Relaxed structures from a DFT study of the gas-phase protolysis RuF5 + N2H4 → Ru(NH2NH)F4 + HF

They can include metastable forms and fragments. Learned potentials proposed many of the starting structures.

A free molecule (4 F, 3 H, 2 N and 1 Ru atoms, doublet), relaxed in ωB97X-D3(BJ):
10
pbc="F F F"
Ru -0.167 -0.302 -1.164
F -1.857 0.397 -1.416
F -0.928 -1.688 -0.023
F 0.601 1.099 -2.19
F 1.329 -1.354 -1.42
N 0.31 0.563 0.383
H 0.798 1.457 0.347
N 0.052 0.072 1.562
H -0.447 -0.824 1.526
H 0.308 0.581 2.394

The products' complex (5 F, 4 H, 2 N and 1 Ru atoms, quartet), relaxed in ωB97X-D3(BJ):
12
pbc="F F F"
Ru 0.16 -0.902 -1.242
F -1.081 2.161 0.463
F -1.365 0.25 -1.115
F 1.474 -2.126 -1.629
F 0.996 0.397 -2.257
F -0.722 -2.128 -0.159
N 0.207 -0.016 1.601
H -0.002 -0.93 1.981
H -0.434 0.761 1.755
N 1.002 0.003 0.574
H -1.326 1.553 -0.237
H 1.091 0.976 0.264

The reactants' complex (5 F, 4 H, 2 N and 1 Ru atoms, quartet), relaxed in ωB97X-D3(BJ):
12
pbc="F F F"
Ru 0.92 1.537 -0.542
F 0.863 2.298 -2.218
F -1.111 1.183 -0.26
F 1.314 0.684 1.076
F 1.11 -0.198 -1.349
F 1.093 3.186 0.249
N -0.256 -1.856 0.234
H -0.011 -2.71 0.713
H 0.395 -1.377 -0.412
N -1.237 -1.127 0.702
H -1.775 -1.502 1.47
H -1.305 -0.117 0.338
